Relaxed structures from a DFT study of V on Ru's site at the coherent twin boundary on (10-12) in Ru (P63/mmc)

They can include metastable forms and reference structures, such as a clean host or a free molecule. Learned potentials proposed many of the starting structures, and made any amorphous part.

A guest at one site (Ru263V), relaxed in r2SCAN:
264
Lattice="8.1128 -6.3332 0 8.1128 6.3332 0 0 0 34.8499" pbc="T T T"
Ru 2.704 -0.398 0.464
Ru 5.408 -0.398 0.466
Ru 8.113 -0.398 0.466
Ru 10.817 -0.397 0.466
Ru 13.521 -0.398 0.466
Ru 8.114 5.935 0.464
Ru 5.408 -4.147 0.985
Ru 8.114 -4.145 0.985
Ru 10.816 -4.145 0.985
Ru 5.409 2.187 0.985
Ru 8.113 2.184 0.984
Ru 10.817 2.184 0.984
Ru 4.055 -2.14 2.021
Ru 6.76 -2.139 2.022
Ru 9.465 -2.137 2.027
Ru 12.17 -2.139 2.022
Ru 6.762 4.194 2.021
Ru 9.465 4.194 2.019
Ru 1.352 0.458 2.566
Ru 4.056 0.454 2.564
Ru 6.762 0.454 2.563
Ru 9.465 0.454 2.567
Ru 12.168 0.454 2.563
Ru 14.874 0.454 2.564
Ru 5.408 -3.863 3.617
Ru 8.114 -3.858 3.622
Ru 10.816 -3.858 3.622
Ru 5.409 2.47 3.617
Ru 8.114 2.472 3.62
Ru 10.816 2.472 3.62
Ru 2.704 -1.27 4.112
Ru 5.407 -1.273 4.114
Ru 8.118 -1.273 4.123
Ru 10.812 -1.273 4.123
Ru 13.523 -1.273 4.114
Ru 8.113 5.063 4.112
Ru 1.352 0.722 5.193
Ru 4.054 0.721 5.195
Ru 6.762 0.716 5.197
Ru 9.465 0.715 5.208
Ru 12.168 0.716 5.197
Ru 14.876 0.721 5.195
Ru 4.054 -3.039 5.72
Ru 6.767 -3.034 5.722
Ru 9.465 -3.024 5.738
Ru 12.163 -3.034 5.722
Ru 6.763 3.295 5.72
Ru 9.465 3.297 5.729
Ru 2.706 -1.038 6.691
Ru 5.403 -1.046 6.684
Ru 8.124 -1.023 6.735
Ru 10.806 -1.023 6.735
Ru 13.527 -1.046 6.684
Ru 8.112 5.296 6.691
Ru 8.113 -4.646 7.326
Ru 2.704 1.687 7.326
Ru 5.405 1.703 7.334
Ru 8.121 1.679 7.333
Ru 10.809 1.679 7.333
Ru 13.525 1.703 7.334
Ru 4.055 -2.749 8.64
Ru 6.767 -2.738 8.64
Ru 9.465 -2.724 8.64
Ru 12.163 -2.738 8.64
Ru 1.352 -0.165 8.64
Ru 4.062 -0.157 8.64
Ru 6.702 -0.152 8.64
V 9.465 -0.164 8.64
Ru 12.228 -0.152 8.64
Ru 14.868 -0.157 8.64
Ru 6.762 3.584 8.64
Ru 9.465 3.568 8.64
Ru 5.405 1.703 9.945
Ru 8.121 1.679 9.946
Ru 10.809 1.679 9.946
Ru 13.525 1.703 9.945
Ru 8.113 -4.646 9.953
Ru 2.704 1.687 9.953
Ru 8.124 -1.023 10.544
Ru 10.806 -1.023 10.544
Ru 2.706 -1.038 10.589
Ru 5.403 -1.046 10.596
Ru 13.527 -1.046 10.596
Ru 8.112 5.296 10.589
Ru 9.465 -3.024 11.542
Ru 4.054 -3.039 11.559
Ru 6.767 -3.034 11.557
Ru 12.163 -3.034 11.557
Ru 6.763 3.295 11.559
Ru 9.465 3.297 11.55
Ru 1.352 0.722 12.086
Ru 4.054 0.721 12.085
Ru 6.762 0.716 12.082
Ru 9.465 0.715 12.071
Ru 12.168 0.716 12.082
Ru 14.876 0.721 12.085
Ru 2.704 -1.27 13.167
Ru 5.407 -1.273 13.165
Ru 8.118 -1.273 13.156
Ru 10.812 -1.273 13.156
Ru 13.523 -1.273 13.165
Ru 8.113 5.063 13.167
Ru 5.408 -3.863 13.662
Ru 8.114 -3.858 13.657
Ru 10.816 -3.858 13.657
Ru 5.409 2.47 13.662
Ru 8.114 2.472 13.659
Ru 10.816 2.472 13.659
Ru 1.352 0.458 14.713
Ru 4.056 0.454 14.716
Ru 6.762 0.454 14.717
Ru 9.465 0.454 14.712
Ru 12.168 0.454 14.717
Ru 14.874 0.454 14.716
Ru 4.055 -2.14 15.259
Ru 6.76 -2.139 15.257
Ru 9.465 -2.137 15.252
Ru 12.17 -2.139 15.257
Ru 6.762 4.194 15.259
Ru 9.465 4.194 15.26
Ru 5.408 -4.147 16.294
Ru 8.114 -4.145 16.295
Ru 10.816 -4.145 16.295
Ru 5.409 2.187 16.294
Ru 8.113 2.184 16.295
Ru 10.817 2.184 16.295
Ru 2.704 -0.398 16.815
Ru 5.408 -0.398 16.813
Ru 8.113 -0.398 16.814
Ru 10.817 -0.397 16.814
Ru 13.521 -0.398 16.813
Ru 8.114 5.935 16.815
Ru 4.056 -2.418 17.882
Ru 6.761 -2.417 17.881
Ru 9.465 -2.418 17.88
Ru 12.169 -2.417 17.881
Ru 6.761 3.915 17.882
Ru 9.465 3.915 17.883
Ru 6.761 -5.001 18.401
Ru 9.465 -5.002 18.401
Ru 4.056 1.332 18.401
Ru 6.761 1.331 18.401
Ru 9.465 1.332 18.401
Ru 12.169 1.331 18.401
Ru 2.704 -0.677 19.44
Ru 5.409 -0.676 19.439
Ru 8.112 -0.676 19.439
Ru 10.818 -0.676 19.439
Ru 13.521 -0.676 19.439
Ru 8.113 5.656 19.44
Ru 5.409 -3.27 19.98
Ru 8.113 -3.269 19.979
Ru 10.817 -3.269 19.979
Ru 5.408 3.063 19.98
Ru 8.113 3.064 19.979
Ru 10.817 3.064 19.979
Ru 1.352 1.045 21.039
Ru 4.056 1.045 21.038
Ru 6.761 1.045 21.037
Ru 9.465 1.045 21.038
Ru 12.169 1.045 21.037
Ru 14.874 1.045 21.038
Ru 4.057 -1.544 21.533
Ru 6.761 -1.544 21.533
Ru 9.465 -1.544 21.532
Ru 12.169 -1.544 21.533
Ru 6.76 4.79 21.533
Ru 9.465 4.789 21.532
Ru 5.408 -3.533 22.612
Ru 8.113 -3.533 22.611
Ru 10.817 -3.533 22.611
Ru 5.409 2.8 22.612
Ru 8.113 2.8 22.611
Ru 10.817 2.8 22.611
Ru 8.112 -6.115 23.144
Ru 2.705 0.218 23.144
Ru 5.408 0.218 23.143
Ru 8.113 0.218 23.144
Ru 10.817 0.218 23.144
Ru 13.522 0.218 23.143
Ru 4.056 -1.78 24.112
Ru 6.761 -1.779 24.113
Ru 9.465 -1.78 24.112
Ru 12.169 -1.779 24.113
Ru 6.761 4.553 24.112
Ru 9.465 4.553 24.113
Ru 6.761 -4.508 24.755
Ru 9.465 -4.507 24.754
Ru 4.056 1.825 24.755
Ru 6.761 1.824 24.755
Ru 9.465 1.825 24.754
Ru 12.169 1.824 24.755
Ru 5.408 -2.655 26.065
Ru 8.113 -2.655 26.065
Ru 10.817 -2.655 26.065
Ru 2.704 -0.066 26.065
Ru 5.408 -0.066 26.065
Ru 8.113 -0.065 26.065
Ru 10.817 -0.065 26.065
Ru 13.522 -0.066 26.065
Ru 5.409 3.678 26.065
Ru 8.113 3.678 26.065
Ru 10.817 3.678 26.065
Ru 8.113 6.267 26.065
Ru 6.761 -4.508 27.375
Ru 9.465 -4.507 27.375
Ru 4.056 1.825 27.375
Ru 6.761 1.824 27.375
Ru 9.465 1.825 27.375
Ru 12.169 1.824 27.375
Ru 4.056 -1.78 28.017
Ru 6.761 -1.779 28.017
Ru 9.465 -1.78 28.017
Ru 12.169 -1.779 28.017
Ru 6.761 4.553 28.017
Ru 9.465 4.553 28.016
Ru 8.112 -6.115 28.986
Ru 2.705 0.218 28.986
Ru 5.408 0.218 28.986
Ru 8.113 0.218 28.985
Ru 10.817 0.218 28.985
Ru 13.522 0.218 28.986
Ru 5.408 -3.533 29.517
Ru 8.113 -3.533 29.518
Ru 10.817 -3.533 29.518
Ru 5.409 2.8 29.517
Ru 8.113 2.8 29.518
Ru 10.817 2.8 29.518
Ru 4.057 -1.544 30.596
Ru 6.761 -1.544 30.597
Ru 9.465 -1.544 30.597
Ru 12.169 -1.544 30.597
Ru 6.76 4.79 30.596
Ru 9.465 4.789 30.597
Ru 1.352 1.045 31.09
Ru 4.056 1.045 31.091
Ru 6.761 1.045 31.092
Ru 9.465 1.045 31.091
Ru 12.169 1.045 31.092
Ru 14.874 1.045 31.091
Ru 5.409 -3.27 32.149
Ru 8.113 -3.269 32.15
Ru 10.817 -3.269 32.15
Ru 5.408 3.063 32.149
Ru 8.113 3.064 32.15
Ru 10.817 3.064 32.15
Ru 2.704 -0.677 32.689
Ru 5.409 -0.676 32.69
Ru 8.112 -0.676 32.691
Ru 10.818 -0.676 32.691
Ru 13.521 -0.676 32.69
Ru 8.113 5.656 32.689
Ru 6.761 -5.001 33.729
Ru 9.465 -5.002 33.728
Ru 4.056 1.332 33.729
Ru 6.761 1.331 33.728
Ru 9.465 1.332 33.728
Ru 12.169 1.331 33.728
Ru 4.056 -2.418 34.247
Ru 6.761 -2.417 34.248
Ru 9.465 -2.418 34.25
Ru 12.169 -2.417 34.248
Ru 6.761 3.915 34.247
Ru 9.465 3.915 34.246

A guest at one site (Ru263V), relaxed in r2SCAN:
264
Lattice="8.1128 -6.3332 0 8.1128 6.3332 0 0 0 34.8499" pbc="T T T"
Ru 2.705 -0.399 0.461
Ru 5.408 -0.397 0.462
Ru 8.112 -0.398 0.462
Ru 10.818 -0.398 0.462
Ru 13.522 -0.397 0.462
Ru 8.112 5.934 0.461
Ru 5.408 -4.147 0.981
Ru 8.112 -4.147 0.979
Ru 10.818 -4.147 0.979
Ru 5.409 2.186 0.981
Ru 8.113 2.186 0.981
Ru 10.817 2.186 0.981
Ru 4.056 -2.139 2.017
Ru 6.761 -2.138 2.018
Ru 9.465 -2.141 2.018
Ru 12.169 -2.138 2.018
Ru 6.761 4.194 2.017
Ru 9.465 4.197 2.019
Ru 1.352 0.455 2.561
Ru 4.057 0.454 2.563
Ru 6.761 0.455 2.56
Ru 9.465 0.453 2.56
Ru 12.169 0.455 2.56
Ru 14.873 0.454 2.563
Ru 5.406 -3.861 3.618
Ru 8.11 -3.861 3.611
Ru 10.82 -3.861 3.611
Ru 5.411 2.472 3.618
Ru 8.113 2.472 3.617
Ru 10.817 2.472 3.617
Ru 2.704 -1.27 4.11
Ru 5.41 -1.272 4.11
Ru 8.112 -1.269 4.111
Ru 10.818 -1.269 4.111
Ru 13.52 -1.272 4.11
Ru 8.113 5.063 4.11
Ru 1.352 0.728 5.197
Ru 4.056 0.718 5.188
Ru 6.759 0.721 5.19
Ru 9.465 0.719 5.19
Ru 12.171 0.721 5.19
Ru 14.874 0.718 5.188
Ru 4.056 -3.034 5.724
Ru 6.763 -3.036 5.722
Ru 9.465 -3.032 5.717
Ru 12.167 -3.036 5.722
Ru 6.761 3.299 5.724
Ru 9.465 3.302 5.721
Ru 2.702 -1.04 6.69
Ru 5.411 -1.038 6.692
Ru 8.108 -1.042 6.693
Ru 10.822 -1.042 6.693
Ru 13.519 -1.038 6.692
Ru 8.115 5.293 6.69
Ru 8.116 -4.649 7.315
Ru 2.701 1.684 7.315
Ru 5.402 1.695 7.331
Ru 8.117 1.698 7.329
Ru 10.813 1.698 7.329
Ru 13.528 1.695 7.331
Ru 4.057 -2.746 8.64
Ru 6.804 -2.729 8.64
V 9.465 -2.739 8.64
Ru 12.126 -2.729 8.64
Ru 4.055 -0.162 8.64
Ru 9.465 -0.186 8.64
Ru 14.875 -0.162 8.64
Ru 1.352 -0.149 8.64
Ru 6.765 -0.147 8.64
Ru 12.165 -0.147 8.64
Ru 6.76 3.587 8.64
Ru 9.465 3.589 8.64
Ru 5.402 1.695 9.948
Ru 8.117 1.698 9.95
Ru 10.813 1.698 9.95
Ru 13.528 1.695 9.948
Ru 8.116 -4.649 9.964
Ru 2.701 1.684 9.964
Ru 2.702 -1.04 10.589
Ru 5.411 -1.038 10.588
Ru 8.108 -1.042 10.586
Ru 10.822 -1.042 10.586
Ru 13.519 -1.038 10.588
Ru 8.115 5.293 10.589
Ru 4.056 -3.034 11.555
Ru 6.763 -3.036 11.557
Ru 9.465 -3.032 11.562
Ru 12.167 -3.036 11.557
Ru 6.761 3.299 11.555
Ru 9.465 3.302 11.558
Ru 1.352 0.728 12.082
Ru 4.056 0.718 12.092
Ru 6.759 0.721 12.09
Ru 9.465 0.719 12.089
Ru 12.171 0.721 12.09
Ru 14.874 0.718 12.092
Ru 2.704 -1.27 13.169
Ru 5.41 -1.272 13.169
Ru 8.112 -1.269 13.168
Ru 10.818 -1.269 13.168
Ru 13.52 -1.272 13.169
Ru 8.113 5.063 13.169
Ru 5.406 -3.861 13.661
Ru 8.11 -3.861 13.669
Ru 10.82 -3.861 13.669
Ru 5.411 2.472 13.661
Ru 8.113 2.472 13.662
Ru 10.817 2.472 13.662
Ru 1.352 0.455 14.719
Ru 4.057 0.454 14.716
Ru 6.761 0.455 14.72
Ru 9.465 0.453 14.719
Ru 12.169 0.455 14.72
Ru 14.873 0.454 14.716
Ru 4.056 -2.139 15.262
Ru 6.761 -2.138 15.261
Ru 9.465 -2.141 15.261
Ru 12.169 -2.138 15.261
Ru 6.761 4.194 15.262
Ru 9.465 4.197 15.26
Ru 5.408 -4.147 16.299
Ru 8.112 -4.147 16.3
Ru 10.818 -4.147 16.3
Ru 5.409 2.186 16.299
Ru 8.113 2.186 16.299
Ru 10.817 2.186 16.299
Ru 2.705 -0.399 16.818
Ru 5.408 -0.397 16.817
Ru 8.112 -0.398 16.817
Ru 10.818 -0.398 16.817
Ru 13.522 -0.397 16.817
Ru 8.112 5.934 16.818
Ru 4.056 -2.418 17.884
Ru 6.761 -2.418 17.885
Ru 9.465 -2.418 17.885
Ru 12.169 -2.418 17.885
Ru 6.761 3.915 17.884
Ru 9.465 3.915 17.885
Ru 6.76 -5.002 18.404
Ru 9.465 -5.002 18.404
Ru 4.057 1.332 18.404
Ru 6.761 1.331 18.404
Ru 9.465 1.332 18.404
Ru 12.169 1.331 18.404
Ru 2.704 -0.677 19.442
Ru 5.408 -0.677 19.442
Ru 8.113 -0.677 19.441
Ru 10.817 -0.677 19.441
Ru 13.522 -0.677 19.442
Ru 8.113 5.656 19.442
Ru 5.409 -3.27 19.982
Ru 8.113 -3.27 19.982
Ru 10.817 -3.27 19.982
Ru 5.408 3.063 19.982
Ru 8.113 3.063 19.982
Ru 10.817 3.063 19.982
Ru 1.352 1.045 21.04
Ru 4.056 1.044 21.04
Ru 6.761 1.045 21.039
Ru 9.465 1.045 21.04
Ru 12.169 1.045 21.039
Ru 14.874 1.044 21.04
Ru 4.056 -1.544 21.534
Ru 6.761 -1.544 21.535
Ru 9.465 -1.544 21.535
Ru 12.169 -1.544 21.535
Ru 6.761 4.789 21.534
Ru 9.465 4.789 21.534
Ru 5.408 -3.534 22.613
Ru 8.113 -3.534 22.613
Ru 10.817 -3.534 22.613
Ru 5.409 2.799 22.613
Ru 8.113 2.799 22.613
Ru 10.817 2.799 22.613
Ru 8.113 -6.115 23.145
Ru 2.704 0.218 23.145
Ru 5.409 0.218 23.145
Ru 8.113 0.218 23.145
Ru 10.817 0.218 23.145
Ru 13.521 0.218 23.145
Ru 4.056 -1.78 24.114
Ru 6.761 -1.78 24.114
Ru 9.465 -1.78 24.114
Ru 12.169 -1.78 24.114
Ru 6.761 4.553 24.114
Ru 9.465 4.553 24.113
Ru 6.761 -4.509 24.755
Ru 9.465 -4.508 24.755
Ru 4.056 1.825 24.755
Ru 6.761 1.824 24.755
Ru 9.465 1.825 24.755
Ru 12.169 1.824 24.755
Ru 5.409 -2.656 26.065
Ru 8.113 -2.656 26.065
Ru 10.817 -2.656 26.065
Ru 2.704 -0.067 26.065
Ru 5.409 -0.067 26.065
Ru 8.113 -0.067 26.065
Ru 10.817 -0.067 26.065
Ru 13.521 -0.067 26.065
Ru 5.408 3.677 26.065
Ru 8.113 3.677 26.065
Ru 10.817 3.677 26.065
Ru 8.113 6.266 26.065
Ru 6.761 -4.509 27.374
Ru 9.465 -4.508 27.374
Ru 4.056 1.825 27.374
Ru 6.761 1.824 27.374
Ru 9.465 1.825 27.374
Ru 12.169 1.824 27.374
Ru 4.056 -1.78 28.016
Ru 6.761 -1.78 28.016
Ru 9.465 -1.78 28.015
Ru 12.169 -1.78 28.016
Ru 6.761 4.553 28.016
Ru 9.465 4.553 28.016
Ru 8.113 -6.115 28.984
Ru 2.704 0.218 28.984
Ru 5.409 0.218 28.984
Ru 8.113 0.218 28.984
Ru 10.817 0.218 28.984
Ru 13.521 0.218 28.984
Ru 5.408 -3.534 29.516
Ru 8.113 -3.534 29.516
Ru 10.817 -3.534 29.516
Ru 5.409 2.799 29.516
Ru 8.113 2.799 29.516
Ru 10.817 2.799 29.516
Ru 4.056 -1.544 30.595
Ru 6.761 -1.544 30.595
Ru 9.465 -1.544 30.595
Ru 12.169 -1.544 30.595
Ru 6.761 4.789 30.595
Ru 9.465 4.789 30.595
Ru 1.352 1.045 31.089
Ru 4.056 1.044 31.089
Ru 6.761 1.045 31.09
Ru 9.465 1.045 31.089
Ru 12.169 1.045 31.09
Ru 14.874 1.044 31.089
Ru 5.409 -3.27 32.147
Ru 8.113 -3.27 32.147
Ru 10.817 -3.27 32.147
Ru 5.408 3.063 32.147
Ru 8.113 3.063 32.147
Ru 10.817 3.063 32.147
Ru 2.704 -0.677 32.687
Ru 5.408 -0.677 32.687
Ru 8.113 -0.677 32.688
Ru 10.817 -0.677 32.688
Ru 13.522 -0.677 32.687
Ru 8.113 5.656 32.687
Ru 6.76 -5.002 33.725
Ru 9.465 -5.002 33.725
Ru 4.057 1.332 33.725
Ru 6.761 1.331 33.725
Ru 9.465 1.332 33.725
Ru 12.169 1.331 33.725
Ru 4.056 -2.418 34.245
Ru 6.761 -2.418 34.244
Ru 9.465 -2.418 34.245
Ru 12.169 -2.418 34.244
Ru 6.761 3.915 34.245
Ru 9.465 3.915 34.244

A guest at one site (Ru263V), relaxed in r2SCAN:
264
Lattice="8.1128 -6.3332 0 8.1128 6.3332 0 0 0 34.8499" pbc="T T T"
Ru 2.705 -0.403 0.462
Ru 5.409 -0.404 0.462
Ru 8.113 -0.404 0.461
Ru 10.817 -0.404 0.462
Ru 13.521 -0.403 0.462
Ru 8.113 5.931 0.466
Ru 5.409 -4.151 0.98
Ru 8.113 -4.154 0.984
Ru 10.816 -4.151 0.98
Ru 5.408 2.179 0.981
Ru 8.113 2.183 0.983
Ru 10.817 2.179 0.981
Ru 4.057 -2.148 2.016
Ru 6.761 -2.145 2.021
Ru 9.464 -2.145 2.021
Ru 12.169 -2.148 2.016
Ru 6.761 4.188 2.019
Ru 9.465 4.188 2.019
Ru 1.349 0.447 2.561
Ru 4.06 0.443 2.564
Ru 6.76 0.448 2.559
Ru 9.466 0.448 2.559
Ru 12.166 0.443 2.564
Ru 14.877 0.447 2.561
Ru 5.409 -3.868 3.618
Ru 8.113 -3.867 3.624
Ru 10.817 -3.868 3.618
Ru 5.408 2.468 3.619
Ru 8.113 2.466 3.614
Ru 10.818 2.468 3.619
Ru 2.705 -1.281 4.107
Ru 5.407 -1.274 4.11
Ru 8.113 -1.279 4.115
Ru 10.819 -1.274 4.11
Ru 13.521 -1.281 4.107
Ru 8.113 5.061 4.12
Ru 1.345 0.706 5.202
Ru 4.055 0.712 5.191
Ru 6.762 0.709 5.192
Ru 9.464 0.709 5.192
Ru 12.17 0.712 5.191
Ru 14.881 0.706 5.202
Ru 4.055 -3.041 5.72
Ru 6.768 -3.047 5.732
Ru 9.458 -3.047 5.732
Ru 12.171 -3.041 5.72
Ru 6.759 3.288 5.714
Ru 9.467 3.288 5.714
Ru 2.705 -1.042 6.687
Ru 5.41 -1.045 6.694
Ru 8.113 -1.049 6.691
Ru 10.816 -1.045 6.694
Ru 13.521 -1.041 6.687
Ru 8.113 5.281 6.688
V 8.113 -4.58 7.333
Ru 2.718 1.69 7.335
Ru 5.407 1.692 7.332
Ru 8.113 1.699 7.335
Ru 10.818 1.692 7.332
Ru 13.508 1.69 7.335
Ru 4.048 -2.754 8.635
Ru 6.756 -2.757 8.646
Ru 9.47 -2.757 8.646
Ru 12.178 -2.754 8.635
Ru 4.05 -0.164 8.64
Ru 6.771 -0.159 8.636
Ru 9.455 -0.159 8.636
Ru 12.176 -0.164 8.64
Ru 1.347 -0.132 8.616
Ru 14.879 -0.132 8.616
Ru 6.765 3.589 8.647
Ru 9.46 3.589 8.647
Ru 2.699 1.703 9.944
Ru 13.526 1.703 9.944
Ru 8.113 -4.645 9.951
Ru 5.41 1.692 9.951
Ru 8.113 1.694 9.951
Ru 10.816 1.692 9.951
Ru 2.696 -1.026 10.588
Ru 5.408 -1.025 10.591
Ru 8.113 -1.036 10.589
Ru 10.818 -1.025 10.591
Ru 13.529 -1.026 10.588
Ru 8.113 5.325 10.573
Ru 4.055 -3.025 11.556
Ru 6.758 -3.026 11.558
Ru 9.467 -3.026 11.558
Ru 12.171 -3.025 11.556
Ru 6.765 3.311 11.551
Ru 9.461 3.311 11.551
Ru 1.356 0.721 12.094
Ru 4.058 0.725 12.085
Ru 6.762 0.726 12.091
Ru 9.464 0.726 12.091
Ru 12.167 0.725 12.085
Ru 14.87 0.721 12.094
Ru 2.704 -1.262 13.164
Ru 5.409 -1.264 13.169
Ru 8.113 -1.266 13.168
Ru 10.817 -1.264 13.169
Ru 13.522 -1.262 13.164
Ru 8.113 5.065 13.165
Ru 5.407 -3.852 13.663
Ru 8.113 -3.856 13.664
Ru 10.819 -3.852 13.663
Ru 5.41 2.48 13.659
Ru 8.113 2.484 13.659
Ru 10.816 2.48 13.659
Ru 1.353 0.46 14.721
Ru 4.056 0.46 14.719
Ru 6.761 0.461 14.72
Ru 9.465 0.461 14.72
Ru 12.169 0.46 14.719
Ru 14.872 0.46 14.721
Ru 4.056 -2.133 15.259
Ru 6.761 -2.134 15.26
Ru 9.465 -2.134 15.26
Ru 12.169 -2.133 15.259
Ru 6.761 4.2 15.26
Ru 9.465 4.2 15.26
Ru 5.408 -4.141 16.298
Ru 8.113 -4.141 16.298
Ru 10.817 -4.141 16.298
Ru 5.409 2.193 16.296
Ru 8.113 2.19 16.299
Ru 10.817 2.193 16.296
Ru 2.704 -0.392 16.817
Ru 5.408 -0.393 16.818
Ru 8.113 -0.392 16.817
Ru 10.818 -0.393 16.818
Ru 13.522 -0.392 16.817
Ru 8.113 5.94 16.817
Ru 4.056 -2.413 17.884
Ru 6.76 -2.413 17.884
Ru 9.465 -2.413 17.884
Ru 12.17 -2.413 17.884
Ru 6.76 3.92 17.884
Ru 9.465 3.92 17.884
Ru 6.761 -4.997 18.403
Ru 9.465 -4.997 18.403
Ru 4.057 1.336 18.403
Ru 6.76 1.335 18.404
Ru 9.465 1.335 18.404
Ru 12.169 1.336 18.403
Ru 2.704 -0.673 19.441
Ru 5.409 -0.672 19.44
Ru 8.113 -0.673 19.441
Ru 10.817 -0.672 19.44
Ru 13.522 -0.673 19.441
Ru 8.113 5.66 19.441
Ru 5.408 -3.266 19.982
Ru 8.113 -3.266 19.981
Ru 10.817 -3.266 19.982
Ru 5.409 3.068 19.981
Ru 8.113 3.067 19.982
Ru 10.817 3.068 19.981
Ru 1.352 1.048 21.039
Ru 4.056 1.048 21.04
Ru 6.761 1.048 21.04
Ru 9.465 1.048 21.04
Ru 12.169 1.048 21.04
Ru 14.873 1.048 21.039
Ru 4.057 -1.541 21.534
Ru 6.761 -1.541 21.534
Ru 9.465 -1.541 21.534
Ru 12.169 -1.541 21.534
Ru 6.761 4.792 21.534
Ru 9.465 4.792 21.534
Ru 5.409 -3.531 22.613
Ru 8.113 -3.532 22.613
Ru 10.817 -3.531 22.613
Ru 5.409 2.802 22.613
Ru 8.113 2.802 22.613
Ru 10.817 2.802 22.613
Ru 8.113 -6.113 23.144
Ru 2.704 0.22 23.144
Ru 5.409 0.22 23.143
Ru 8.113 0.22 23.144
Ru 10.817 0.22 23.143
Ru 13.521 0.22 23.144
Ru 4.056 -1.778 24.114
Ru 6.761 -1.778 24.114
Ru 9.465 -1.778 24.114
Ru 12.169 -1.778 24.114
Ru 6.761 4.555 24.114
Ru 9.465 4.555 24.114
Ru 6.761 -4.508 24.755
Ru 9.465 -4.508 24.755
Ru 4.056 1.825 24.755
Ru 6.761 1.825 24.755
Ru 9.465 1.825 24.755
Ru 12.169 1.825 24.755
Ru 5.409 -2.656 26.064
Ru 8.113 -2.656 26.064
Ru 10.817 -2.656 26.064
Ru 2.704 -0.067 26.064
Ru 5.409 -0.067 26.066
Ru 8.113 -0.067 26.064
Ru 10.817 -0.067 26.066
Ru 13.521 -0.067 26.064
Ru 5.409 3.677 26.064
Ru 8.113 3.677 26.064
Ru 10.817 3.677 26.064
Ru 8.113 6.266 26.066
Ru 6.761 -4.509 27.375
Ru 9.465 -4.509 27.375
Ru 4.056 1.824 27.374
Ru 6.761 1.824 27.374
Ru 9.465 1.824 27.374
Ru 12.169 1.824 27.374
Ru 4.056 -1.782 28.016
Ru 6.761 -1.782 28.016
Ru 9.465 -1.782 28.016
Ru 12.169 -1.782 28.016
Ru 6.761 4.551 28.016
Ru 9.465 4.551 28.016
Ru 8.113 -6.118 28.984
Ru 2.704 0.216 28.985
Ru 5.408 0.215 28.983
Ru 8.113 0.216 28.985
Ru 10.817 0.215 28.983
Ru 13.521 0.216 28.985
Ru 5.409 -3.537 29.517
Ru 8.113 -3.537 29.517
Ru 10.817 -3.537 29.517
Ru 5.409 2.796 29.517
Ru 8.113 2.796 29.516
Ru 10.817 2.796 29.517
Ru 4.056 -1.548 30.595
Ru 6.761 -1.548 30.596
Ru 9.465 -1.548 30.596
Ru 12.169 -1.548 30.595
Ru 6.761 4.785 30.595
Ru 9.465 4.785 30.595
Ru 1.353 1.041 31.09
Ru 4.056 1.041 31.09
Ru 6.76 1.041 31.089
Ru 9.465 1.041 31.089
Ru 12.169 1.041 31.09
Ru 14.873 1.041 31.09
Ru 5.408 -3.274 32.148
Ru 8.113 -3.274 32.148
Ru 10.817 -3.274 32.148
Ru 5.409 3.059 32.147
Ru 8.113 3.059 32.149
Ru 10.817 3.059 32.147
Ru 2.704 -0.681 32.688
Ru 5.409 -0.682 32.688
Ru 8.113 -0.681 32.689
Ru 10.817 -0.682 32.688
Ru 13.522 -0.681 32.688
Ru 8.113 5.652 32.689
Ru 6.761 -5.007 33.727
Ru 9.465 -5.007 33.727
Ru 4.056 1.325 33.726
Ru 6.761 1.326 33.725
Ru 9.464 1.326 33.725
Ru 12.169 1.325 33.726
Ru 4.056 -2.424 34.245
Ru 6.76 -2.424 34.246
Ru 9.465 -2.424 34.246
Ru 12.169 -2.424 34.245
Ru 6.761 3.91 34.245
Ru 9.465 3.91 34.245
